Relaxed structures from a DFT study of In on Rh's site at the 1/2⟨110⟩ edge dislocation in Rh (Fm-3m)

They can include metastable forms and reference structures, such as a clean host or a free molecule. Learned potentials proposed many of the starting structures, and made any amorphous part.

The defect in the dipole's cell (InRh743), relaxed in PBEsol with the first 502 atoms held:
744
Lattice="41.6992 0 0 0.0692 26.1953 2.3156 0 0 9.2623" pbc="T T T"
Rh 36.153 1.019 0.745
Rh 38.925 1.153 0.724
Rh 0.006 1.285 0.7
Rh 11.214 1.309 0.691
Rh 2.791 1.379 0.671
Rh 5.601 1.407 0.656
Rh 8.422 1.389 0.664
Rh 22.491 7.32 0.716
Rh 25.157 7.276 0.715
Rh 27.825 7.275 0.715
Rh 30.493 7.317 0.715
Rh 19.832 7.403 0.717
Rh 33.156 7.396 0.716
Rh 17.188 7.516 0.725
Rh 35.806 7.503 0.72
Rh 38.43 7.634 0.739
Rh 33.389 0.894 0.767
Rh 14.578 7.658 0.751
Rh 12.017 7.824 0.811
Rh 41.007 7.792 0.788
Rh 1.848 7.905 0.868
Rh 4.384 7.889 0.949
Rh 9.481 7.899 0.9
Rh 6.939 7.875 0.963
Rh 7.033 3.547 1.344
Rh 12.718 3.399 1.441
Rh 1.308 3.503 1.411
Rh 9.903 3.521 1.391
Rh 4.162 3.551 1.354
Rh 29.216 2.93 1.529
Rh 31.953 3.004 1.519
Rh 34.696 3.109 1.502
Rh 37.447 3.234 1.481
Rh 15.493 3.253 1.474
Rh 40.213 3.371 1.452
Rh 21.224 9.548 1.485
Rh 23.859 9.484 1.477
Rh 26.498 9.463 1.474
Rh 29.138 9.481 1.477
Rh 31.776 9.541 1.483
Rh 18.597 9.649 1.496
Rh 34.407 9.638 1.492
Rh 15.987 9.783 1.515
Rh 37.022 9.764 1.509
Rh 13.395 9.936 1.548
Rh 39.62 9.91 1.537
Rh 34.248 16.243 1.51
Rh 36.844 16.389 1.54
Rh 0.509 10.043 1.577
Rh 3.093 10.103 1.615
Rh 5.663 10.103 1.632
Rh 8.229 10.099 1.623
Rh 10.809 10.058 1.59
Rh 39.457 16.518 1.558
Rh 0.388 16.619 1.567
Rh 10.941 16.633 1.568
Rh 3.026 16.684 1.574
Rh 5.665 16.708 1.577
Rh 8.304 16.691 1.575
Rh 5.607 5.671 1.94
Rh 2.731 5.662 2.002
Rh 8.459 5.662 1.965
Rh 11.401 5.601 2.108
Rh 16.992 5.339 2.244
Rh 35.967 5.327 2.25
Rh 14.24 5.472 2.208
Rh 38.702 5.452 2.223
Rh 41.498 5.583 2.156
Rh 30.432 11.698 2.241
Rh 7.062 25.436 2.25
Rh 22.426 5.138 2.272
Rh 25.132 5.09 2.277
Rh 27.836 5.09 2.277
Rh 30.541 5.136 2.273
Rh 19.714 5.225 2.262
Rh 33.25 5.219 2.264
Rh 33.052 11.78 2.257
Rh 35.662 11.901 2.276
Rh 38.263 12.043 2.299
Rh 14.754 12.065 2.305
Rh 12.157 12.201 2.336
Rh 40.862 12.181 2.328
Rh 32.866 18.359 2.256
Rh 35.438 18.519 2.309
Rh 38.056 18.652 2.33
Rh 1.667 18.846 2.336
Rh 40.704 18.763 2.335
Rh 4.334 18.893 2.336
Rh 7.002 18.897 2.336
Rh 9.669 18.858 2.336
Rh 34.92 25 2.33
Rh 37.693 25.135 2.309
Rh 12.598 25.284 2.283
Rh 40.458 25.262 2.287
Rh 1.52 25.368 2.266
Rh 4.286 25.429 2.251
Rh 9.834 25.385 2.261
Rh 1.765 12.274 2.36
Rh 4.365 12.309 2.383
Rh 6.959 12.308 2.386
Rh 9.555 12.281 2.368
Rh 32.139 24.871 2.355
Rh 37.538 1.086 3.05
Rh 12.607 1.247 3.021
Rh 40.314 1.221 3.028
Rh 1.398 1.339 3
Rh 4.191 1.401 2.976
Rh 7.014 1.404 2.972
Rh 9.82 1.358 2.991
Rh 23.824 7.293 3.031
Rh 26.491 7.27 3.03
Rh 29.16 7.291 3.031
Rh 21.16 7.357 3.032
Rh 31.826 7.352 3.031
Rh 34.484 7.447 3.033
Rh 18.507 7.456 3.035
Rh 15.878 7.583 3.05
Rh 37.122 7.566 3.042
Rh 31.704 13.924 3.019
Rh 34.305 14.039 3.05
Rh 32.009 0.839 3.093
Rh 34.77 0.955 3.071
Rh 13.291 7.742 3.093
Rh 39.725 7.71 3.074
Rh 0.58 7.864 3.14
Rh 36.904 14.182 3.078
Rh 39.507 14.319 3.099
Rh 0.423 14.427 3.116
Rh 10.9 14.44 3.12
Rh 3.044 14.491 3.131
Rh 5.663 14.512 3.139
Rh 8.281 14.496 3.134
Rh 36.52 20.767 3.131
Rh 39.245 20.887 3.111
Rh 0.26 20.987 3.099
Rh 11.084 21.003 3.098
Rh 2.967 21.057 3.092
Rh 5.671 21.086 3.089
Rh 8.376 21.067 3.091
Rh 3.115 7.908 3.229
Rh 10.748 7.88 3.169
Rh 33.753 20.635 3.176
Rh 5.66 7.875 3.282
Rh 8.213 7.888 3.255
Rh 2.727 3.541 3.696
Rh 5.598 3.55 3.658
Rh 8.47 3.543 3.677
Rh 11.318 3.47 3.736
Rh 30.584 2.962 3.841
Rh 33.324 3.054 3.827
Rh 36.07 3.17 3.808
Rh 14.108 3.325 3.774
Rh 38.828 3.302 3.783
Rh 41.604 3.441 3.75
Rh 22.541 9.511 3.796
Rh 25.179 9.468 3.791
Rh 27.818 9.467 3.79
Rh 30.457 9.506 3.795
Rh 19.909 9.594 3.805
Rh 33.093 9.586 3.803
Rh 17.29 9.713 3.82
Rh 35.717 9.698 3.815
Rh 38.323 9.835 3.837
Rh 14.689 9.859 3.846
Rh 32.954 16.171 3.806
Rh 35.545 16.317 3.842
Rh 1.567 23.199 3.843
Rh 9.782 23.215 3.841
Rh 4.304 23.256 3.836
Rh 7.043 23.263 3.835
Rh 12.102 10.006 3.884
Rh 40.914 9.983 3.872
Rh 1.802 10.084 3.913
Rh 4.38 10.106 3.942
Rh 6.945 10.101 3.946
Rh 9.517 10.087 3.924
Rh 38.149 16.457 3.866
Rh 40.77 16.573 3.879
Rh 1.706 16.656 3.886
Rh 4.346 16.701 3.892
Rh 6.985 16.704 3.892
Rh 9.623 16.667 3.887
Rh 35.018 22.852 3.903
Rh 37.778 22.985 3.877
Rh 40.526 23.104 3.858
Rh 9.921 5.642 4.338
Rh 4.181 5.672 4.271
Rh 7.027 5.668 4.258
Rh 1.252 5.631 4.398
Rh 15.623 5.404 4.545
Rh 12.839 5.542 4.488
Rh 40.089 5.519 4.515
Rh 23.779 5.109 4.591
Rh 26.484 5.084 4.593
Rh 29.188 5.107 4.591
Rh 21.071 5.178 4.583
Rh 31.895 5.173 4.585
Rh 18.355 5.279 4.57
Rh 34.607 5.27 4.573
Rh 37.33 5.388 4.554
Rh 29.122 11.675 4.55
Rh 31.743 11.733 4.564
Rh 34.359 11.836 4.581
Rh 36.964 11.971 4.602
Rh 13.456 12.138 4.636
Rh 39.562 12.115 4.629
Rh 34.145 18.441 4.602
Rh 36.742 18.589 4.638
Rh 39.378 18.711 4.65
Rh 36.308 25.068 4.635
Rh 39.076 25.2 4.614
Rh 0.14 25.319 4.592
Rh 11.216 25.34 4.587
Rh 2.901 25.405 4.573
Rh 5.673 25.44 4.565
Rh 8.449 25.417 4.569
Rh 0.464 12.235 4.659
Rh 10.856 12.248 4.668
Rh 3.066 12.298 4.689
Rh 5.662 12.311 4.703
Rh 8.256 12.3 4.695
Rh 0.334 18.808 4.651
Rh 11.001 18.823 4.651
Rh 3 18.874 4.652
Rh 5.669 18.9 4.652
Rh 8.336 18.883 4.652
Rh 33.53 24.933 4.658
Rh 0.006 1.285 5.331
Rh 11.214 1.309 5.322
Rh 2.791 1.379 5.302
Rh 5.601 1.407 5.287
Rh 8.422 1.389 5.295
Rh 22.491 7.32 5.347
Rh 25.157 7.276 5.346
Rh 27.825 7.275 5.346
Rh 30.493 7.317 5.347
Rh 19.832 7.403 5.348
Rh 33.156 7.396 5.347
Rh 33.389 0.894 5.398
Rh 36.153 1.019 5.376
Rh 38.925 1.153 5.355
Rh 17.188 7.516 5.356
Rh 35.806 7.503 5.351
Rh 38.43 7.634 5.37
Rh 14.578 7.658 5.382
Rh 12.017 7.824 5.443
Rh 41.007 7.792 5.419
Rh 33.005 13.975 5.351
Rh 35.604 14.11 5.38
Rh 38.204 14.253 5.405
Rh 12.208 14.394 5.427
Rh 40.813 14.378 5.423
Rh 1.733 14.465 5.44
Rh 9.59 14.474 5.443
Rh 37.885 20.829 5.435
Rh 40.603 20.94 5.42
Rh 1.614 21.026 5.41
Rh 9.729 21.04 5.409
Rh 4.32 21.077 5.406
Rh 7.023 21.083 5.405
Rh 1.848 7.905 5.5
Rh 9.481 7.899 5.531
Rh 4.354 14.506 5.452
Rh 6.972 14.509 5.454
Rh 35.145 20.702 5.464
Rh 4.384 7.889 5.58
Rh 6.939 7.875 5.594
Rh 1.308 3.503 6.042
Rh 7.033 3.547 5.975
Rh 9.903 3.521 6.022
Rh 4.162 3.551 5.985
Rh 34.696 3.109 6.133
Rh 37.447 3.234 6.112
Rh 15.493 3.252 6.105
Rh 12.718 3.399 6.072
Rh 40.213 3.371 6.083
Rh 21.224 9.548 6.116
Rh 23.859 9.484 6.108
Rh 26.498 9.463 6.105
Rh 29.138 9.481 6.108
Rh 31.776 9.541 6.114
Rh 18.597 9.649 6.127
Rh 34.407 9.638 6.123
Rh 15.987 9.783 6.147
Rh 37.022 9.764 6.14
Rh 34.248 16.243 6.141
Rh 5.673 23.266 6.15
Rh 29.216 2.93 6.161
Rh 31.953 3.004 6.15
Rh 13.395 9.936 6.179
Rh 39.62 9.91 6.169
Rh 0.509 10.043 6.208
Rh 3.093 10.103 6.246
Rh 10.809 10.058 6.221
Rh 36.844 16.389 6.171
Rh 39.457 16.518 6.189
Rh 0.388 16.619 6.198
Rh 10.941 16.633 6.199
Rh 3.026 16.684 6.205
Rh 5.665 16.708 6.208
Rh 8.304 16.691 6.206
Rh 33.633 22.782 6.235
Rh 36.4 22.92 6.205
Rh 39.153 23.047 6.183
Rh 0.198 23.155 6.166
Rh 2.935 23.233 6.154
Rh 8.413 23.245 6.153
Rh 11.152 23.174 6.163
Rh 5.663 10.103 6.263
Rh 8.229 10.099 6.254
Rh 2.731 5.662 6.633
Rh 5.607 5.671 6.571
Rh 8.459 5.662 6.597
Rh 11.401 5.601 6.739
Rh 14.24 5.472 6.839
Rh 41.498 5.583 6.787
Rh 22.426 5.138 6.903
Rh 25.132 5.09 6.908
Rh 27.836 5.09 6.908
Rh 30.541 5.136 6.904
Rh 19.714 5.225 6.893
Rh 33.25 5.219 6.895
Rh 16.992 5.339 6.875
Rh 35.967 5.327 6.881
Rh 38.702 5.452 6.854
Rh 30.432 11.698 6.872
Rh 33.052 11.78 6.888
Rh 35.662 11.901 6.907
Rh 38.263 12.043 6.93
Rh 14.754 12.065 6.936
Rh 32.866 18.359 6.887
Rh 35.438 18.519 6.94
Rh 37.693 25.135 6.94
Rh 12.598 25.284 6.914
Rh 40.458 25.262 6.919
Rh 1.52 25.368 6.897
Rh 4.286 25.429 6.883
Rh 7.062 25.436 6.881
Rh 9.834 25.385 6.892
Rh 12.157 12.201 6.967
Rh 40.862 12.181 6.959
Rh 1.765 12.274 6.991
Rh 4.365 12.309 7.014
Rh 6.959 12.308 7.017
Rh 9.555 12.281 6.999
Rh 38.056 18.652 6.961
Rh 1.667 18.846 6.967
Rh 40.704 18.763 6.967
Rh 4.334 18.893 6.967
Rh 7.002 18.897 6.967
Rh 9.669 18.858 6.967
Rh 32.139 24.871 6.986
Rh 34.92 25 6.961
Rh 1.398 1.339 7.631
Rh 4.191 1.401 7.607
Rh 7.014 1.404 7.603
Rh 9.82 1.358 7.622
Rh 31.704 13.924 7.65
Rh 32.009 0.839 7.724
Rh 34.77 0.955 7.702
Rh 37.538 1.086 7.681
Rh 12.607 1.247 7.652
Rh 40.314 1.221 7.659
Rh 23.824 7.293 7.662
Rh 26.491 7.27 7.661
Rh 29.16 7.291 7.662
Rh 21.16 7.357 7.663
Rh 31.826 7.352 7.662
Rh 34.484 7.447 7.663
Rh 18.507 7.456 7.666
Rh 15.878 7.583 7.681
Rh 37.122 7.566 7.673
Rh 13.291 7.742 7.723
Rh 39.725 7.71 7.705
Rh 34.305 14.039 7.682
Rh 36.904 14.182 7.709
Rh 39.507 14.319 7.73
Rh 0.423 14.427 7.747
Rh 39.245 20.887 7.742
Rh 0.26 20.987 7.73
Rh 11.084 21.003 7.729
Rh 2.967 21.057 7.723
Rh 5.671 21.086 7.721
Rh 8.376 21.067 7.722
Rh 0.58 7.864 7.771
Rh 10.748 7.88 7.8
Rh 10.9 14.44 7.751
Rh 3.044 14.491 7.762
Rh 5.663 14.512 7.77
Rh 8.281 14.496 7.765
Rh 33.753 20.635 7.808
Rh 36.52 20.767 7.763
Rh 3.115 7.909 7.86
Rh 5.66 7.875 7.913
Rh 8.213 7.888 7.885
Rh 2.727 3.541 8.327
Rh 5.598 3.55 8.288
Rh 8.47 3.543 8.308
Rh 36.07 3.17 8.439
Rh 14.108 3.325 8.405
Rh 38.828 3.302 8.414
Rh 41.604 3.441 8.381
Rh 11.318 3.469 8.366
Rh 22.541 9.511 8.427
Rh 25.179 9.468 8.421
Rh 27.818 9.467 8.421
Rh 30.457 9.506 8.426
Rh 19.909 9.594 8.436
Rh 33.093 9.586 8.434
Rh 35.717 9.698 8.446
Rh 32.954 16.171 8.437
Rh 30.584 2.962 8.472
Rh 33.324 3.054 8.457
Rh 17.29 9.713 8.451
Rh 38.323 9.835 8.468
Rh 14.689 9.859 8.477
Rh 12.102 10.006 8.515
Rh 40.914 9.983 8.503
Rh 1.802 10.084 8.544
Rh 35.545 16.317 8.473
Rh 38.149 16.457 8.497
Rh 40.77 16.573 8.51
Rh 1.706 16.656 8.517
Rh 4.346 16.701 8.523
Rh 6.985 16.704 8.523
Rh 9.623 16.667 8.518
Rh 35.018 22.852 8.534
Rh 37.778 22.985 8.508
Rh 40.526 23.104 8.489
Rh 1.567 23.199 8.474
Rh 9.782 23.215 8.472
Rh 4.304 23.256 8.467
Rh 7.043 23.263 8.466
Rh 4.38 10.106 8.573
Rh 6.945 10.101 8.577
Rh 9.517 10.087 8.555
Rh 4.181 5.672 8.902
Rh 7.027 5.668 8.889
Rh 1.251 5.631 9.029
Rh 9.921 5.642 8.969
Rh 12.839 5.542 9.119
Rh 40.089 5.519 9.145
Rh 23.779 5.109 9.221
Rh 26.484 5.084 9.224
Rh 29.188 5.107 9.222
Rh 21.071 5.178 9.214
Rh 31.895 5.173 9.216
Rh 18.355 5.279 9.201
Rh 34.607 5.27 9.204
Rh 15.623 5.404 9.176
Rh 37.33 5.388 9.185
Rh 29.122 11.675 9.181
Rh 31.743 11.733 9.195
Rh 34.359 11.836 9.212
Rh 36.964 11.971 9.233
Rh 34.145 18.441 9.233
Rh 39.076 25.2 9.245
Rh 0.14 25.319 9.223
Rh 11.216 25.34 9.218
Rh 2.901 25.405 9.204
Rh 5.673 25.44 9.196
Rh 8.449 25.417 9.2
Rh 13.456 12.138 9.266
Rh 39.562 12.115 9.259
Rh 0.464 12.235 9.29
Rh 10.856 12.248 9.299
Rh 3.066 12.298 9.32
Rh 5.662 12.311 9.334
Rh 8.256 12.3 9.326
Rh 36.742 18.589 9.269
Rh 39.378 18.711 9.28
Rh 0.334 18.808 9.282
Rh 11.001 18.823 9.282
Rh 3 18.874 9.282
Rh 5.669 18.9 9.283
Rh 8.336 18.883 9.282
Rh 33.53 24.933 9.288
Rh 36.308 25.068 9.266
Rh 33.005 13.975 9.982
Rh 35.604 14.11 10.011
Rh 38.204 14.253 10.035
Rh 1.614 21.026 10.041
Rh 9.729 21.04 10.04
Rh 4.32 21.078 10.036
Rh 7.023 21.083 10.036
Rh 12.208 14.394 10.057
Rh 40.813 14.378 10.054
Rh 1.733 14.465 10.071
Rh 4.354 14.506 10.083
Rh 6.972 14.509 10.085
Rh 9.59 14.474 10.074
Rh 35.145 20.702 10.095
Rh 37.885 20.829 10.066
Rh 40.603 20.94 10.051
Rh 36.4 22.92 10.836
Rh 39.153 23.047 10.813
Rh 0.198 23.155 10.796
Rh 2.935 23.233 10.785
Rh 8.413 23.245 10.784
Rh 11.152 23.174 10.794
Rh 5.673 23.266 10.781
Rh 33.633 22.782 10.866
Rh 16.778 1.037 0.739
Rh 13.998 1.178 0.718
Rh 25.086 0.741 0.796
Rh 27.866 0.742 0.799
Rh 22.316 0.791 0.782
Rh 30.632 0.795 0.788
Rh 19.549 0.904 0.76
Rh 23.948 16.047 1.432
Rh 26.513 16.066 1.42
Rh 29.08 16.063 1.434
Rh 23.739 2.931 1.528
Rh 26.479 2.906 1.531
Rh 21 3.007 1.516
Rh 18.252 3.121 1.498
Rh 21.357 16.108 1.469
Rh 31.662 16.115 1.47
Rh 18.773 16.251 1.51
Rh 16.179 16.405 1.541
Rh 13.568 16.535 1.558
Rh 22.708 18.232 2.142
Rh 25.24 18.291 2.091
Rh 27.795 18.281 2.101
Rh 22.576 11.701 2.243
Rh 25.195 11.661 2.23
Rh 27.813 11.661 2.23
Rh 30.331 18.259 2.175
Rh 19.958 11.787 2.259
Rh 17.35 11.914 2.279
Rh 20.164 18.364 2.26
Rh 17.59 18.535 2.31
Rh 14.972 18.668 2.329
Rh 12.329 18.779 2.334
Rh 20.933 24.876 2.349
Rh 18.141 25.016 2.325
Rh 15.363 25.157 2.304
Rh 23.726 24.783 2.381
Rh 26.553 24.77 2.393
Rh 29.362 24.79 2.384
Rh 15.389 1.108 3.046
Rh 21.311 13.928 3.02
Rh 23.913 13.867 2.992
Rh 26.508 13.857 2.98
Rh 29.103 13.867 2.991
Rh 26.476 0.734 3.116
Rh 20.935 0.843 3.088
Rh 23.697 0.759 3.107
Rh 29.251 0.764 3.112
Rh 18.167 0.966 3.065
Rh 18.71 14.045 3.052
Rh 16.116 14.2 3.08
Rh 13.513 14.338 3.101
Rh 16.492 20.785 3.127
Rh 13.792 20.906 3.108
Rh 19.211 20.637 3.154
In 22.197 20.545 3.329
Rh 30.875 20.532 3.303
Rh 25.196 20.501 3.423
Rh 27.991 20.5 3.416
Rh 25.226 16.067 3.737
Rh 27.793 16.062 3.739
Rh 25.109 2.911 3.846
Rh 27.848 2.912 3.847
Rh 22.37 2.963 3.839
Rh 19.627 3.06 3.823
Rh 16.875 3.184 3.802
Rh 22.653 16.088 3.764
Rh 30.369 16.078 3.766
Rh 20.063 16.165 3.806
Rh 17.478 16.331 3.843
Rh 14.876 16.473 3.866
Rh 12.256 16.588 3.879
Rh 32.243 22.714 3.937
Rh 20.778 22.751 3.943
Rh 18.022 22.869 3.897
Rh 15.265 23.008 3.875
Rh 12.52 23.125 3.855
Rh 26.568 22.632 4.023
Rh 29.422 22.634 3.996
Rh 23.751 22.67 4.018
Rh 23.969 18.287 4.438
Rh 26.518 18.289 4.403
Rh 29.063 18.26 4.448
Rh 26.504 11.657 4.544
Rh 31.596 18.294 4.533
Rh 21.266 11.738 4.566
Rh 23.886 11.676 4.551
Rh 18.652 11.846 4.584
Rh 16.051 11.988 4.606
Rh 21.414 18.25 4.561
Rh 18.882 18.454 4.602
Rh 16.285 18.604 4.638
Rh 13.653 18.727 4.648
Rh 16.746 25.09 4.631
Rh 13.979 25.224 4.609
Rh 22.329 24.814 4.678
Rh 25.164 24.791 4.717
Rh 27.967 24.777 4.709
Rh 30.754 24.824 4.686
Rh 19.52 24.957 4.658
Rh 13.998 1.178 5.35
Rh 22.613 13.89 5.319
Rh 25.211 13.86 5.298
Rh 27.804 13.858 5.298
Rh 30.403 13.888 5.319
Rh 25.086 0.738 5.43
Rh 27.867 0.743 5.432
Rh 22.316 0.788 5.417
Rh 30.632 0.795 5.42
Rh 19.551 0.9 5.393
Rh 16.778 1.036 5.372
Rh 20.01 13.976 5.352
Rh 17.414 14.125 5.382
Rh 14.816 14.271 5.407
Rh 15.145 20.848 5.433
Rh 12.435 20.958 5.418
Rh 32.343 20.574 5.539
Rh 17.883 20.718 5.461
Rh 20.671 20.566 5.581
Rh 26.556 20.497 5.748
Rh 29.418 20.505 5.691
Rh 23.742 20.5 5.761
Rh 21 3.008 6.146
Rh 18.253 3.119 6.128
Rh 21.36 16.101 6.111
Rh 23.941 16.071 6.063
Rh 26.509 16.062 6.051
Rh 29.079 16.063 6.065
Rh 31.661 16.115 6.101
Rh 18.774 16.251 6.142
Rh 23.738 2.931 6.158
Rh 26.477 2.905 6.162
Rh 16.179 16.405 6.172
Rh 13.568 16.535 6.189
Rh 19.414 22.794 6.228
Rh 16.646 22.94 6.2
Rh 13.892 23.069 6.18
Rh 22.237 22.636 6.264
Rh 25.139 22.633 6.337
Rh 27.99 22.623 6.33
Rh 30.841 22.658 6.278
Rh 25.239 18.288 6.727
Rh 27.792 18.28 6.732
Rh 22.696 18.267 6.803
Rh 30.329 18.26 6.806
Rh 22.575 11.702 6.874
Rh 25.194 11.662 6.861
Rh 27.812 11.661 6.861
Rh 19.958 11.786 6.891
Rh 17.35 11.915 6.91
Rh 20.158 18.359 6.89
Rh 17.589 18.532 6.94
Rh 15.363 25.157 6.936
Rh 14.972 18.669 6.96
Rh 12.328 18.779 6.965
Rh 23.727 24.78 7.005
Rh 26.559 24.772 7.033
Rh 29.362 24.79 7.015
Rh 20.934 24.871 6.973
Rh 18.138 25.016 6.961
Rh 23.913 13.871 7.621
Rh 26.507 13.856 7.611
Rh 29.103 13.867 7.622
Rh 26.476 0.733 7.747
Rh 20.932 0.844 7.719
Rh 23.7 0.759 7.739
Rh 29.251 0.762 7.743
Rh 18.166 0.966 7.697
Rh 15.39 1.107 7.676
Rh 21.311 13.929 7.65
Rh 18.711 14.049 7.684
Rh 16.116 14.199 7.711
Rh 13.514 14.338 7.732
Rh 13.792 20.906 7.74
Rh 19.236 20.644 7.793
Rh 16.503 20.785 7.758
Rh 30.882 20.531 7.932
Rh 22.214 20.532 7.971
Rh 27.982 20.497 8.047
Rh 25.172 20.503 8.056
Rh 16.875 3.184 8.433
Rh 22.655 16.081 8.4
Rh 25.229 16.065 8.369
Rh 27.794 16.061 8.37
Rh 30.369 16.078 8.397
Rh 20.066 16.176 8.441
Rh 25.108 2.911 8.476
Rh 27.847 2.912 8.477
Rh 22.37 2.964 8.47
Rh 19.628 3.06 8.454
Rh 17.478 16.331 8.474
Rh 14.877 16.474 8.497
Rh 12.256 16.588 8.51
Rh 18.025 22.872 8.534
Rh 15.267 23.008 8.505
Rh 12.52 23.125 8.486
Rh 23.684 22.619 8.624
Rh 29.42 22.63 8.623
Rh 20.812 22.707 8.552
Rh 32.243 22.715 8.569
Rh 26.569 22.632 8.658
Rh 26.518 18.289 9.033
Rh 23.966 18.273 9.07
Rh 29.063 18.259 9.079
Rh 21.266 11.737 9.197
Rh 23.886 11.676 9.181
Rh 26.504 11.657 9.175
Rh 18.652 11.847 9.215
Rh 16.051 11.989 9.238
Rh 21.428 18.292 9.159
Rh 31.596 18.294 9.164
Rh 18.882 18.453 9.238
Rh 13.979 25.224 9.24
Rh 16.286 18.605 9.269
Rh 13.653 18.727 9.279
Rh 22.328 24.826 9.299
Rh 25.134 24.77 9.336
Rh 27.964 24.774 9.341
Rh 30.753 24.823 9.317
Rh 19.539 24.94 9.281
Rh 16.749 25.088 9.262
Rh 22.612 13.887 9.95
Rh 25.211 13.862 9.93
Rh 27.804 13.858 9.93
Rh 30.403 13.888 9.951
Rh 20.009 13.976 9.983
Rh 17.414 14.126 10.014
Rh 14.816 14.271 10.038
Rh 12.434 20.958 10.049
Rh 20.629 20.562 10.121
Rh 17.877 20.72 10.084
Rh 15.145 20.848 10.061
Rh 32.341 20.574 10.171
Rh 23.744 20.507 10.322
Rh 29.419 20.504 10.318
Rh 26.562 20.5 10.37
Rh 16.644 22.939 10.833
Rh 13.892 23.069 10.81
Rh 22.231 22.679 10.867
Rh 30.839 22.659 10.909
Rh 19.429 22.792 10.864
Rh 25.124 22.628 10.967
Rh 27.995 22.623 10.965
